Relaxed crystal structures

Zr6NiSb2 (P-62m), relaxed in PBE:
{"group": "P-62m", "cell": {"a": 7.79, "c": 3.673}, "sites": [["Zr", "3f", 0.4025, 0, 0], ["Zr", "3g", 0.7589, 0, 0.5], ["Ni", "1a", 0, 0, 0], ["Sb", "2d", "1/3", "2/3", 0.5]]}

Zr6SiSb2 (P-62m), relaxed in PBE:
{"group": "P-62m", "cell": {"a": 7.578, "c": 3.943}, "sites": [["Zr", "3f", 0.3954, 0, 0], ["Zr", "3g", 0.7583, 0, 0.5], ["Si", "1a", 0, 0, 0], ["Sb", "2d", "1/3", "2/3", 0.5]]}

Zr6GeSb2 (P-62m), relaxed in PBE:
{"group": "P-62m", "cell": {"a": 7.604, "c": 3.953}, "sites": [["Zr", "3f", 0.3992, 0, 0], ["Zr", "3g", 0.7548, 0, 0.5], ["Ge", "1a", 0, 0, 0], ["Sb", "2d", "1/3", "2/3", 0.5]]}

Zr6SiBi2 (P-62m), relaxed in PBE:
{"group": "P-62m", "cell": {"a": 7.693, "c": 3.977}, "sites": [["Zr", "3f", 0.3858, 0, 0], ["Zr", "3g", 0.7631, 0, 0.5], ["Si", "1a", 0, 0, 0], ["Bi", "2d", "1/3", "2/3", 0.5]]}
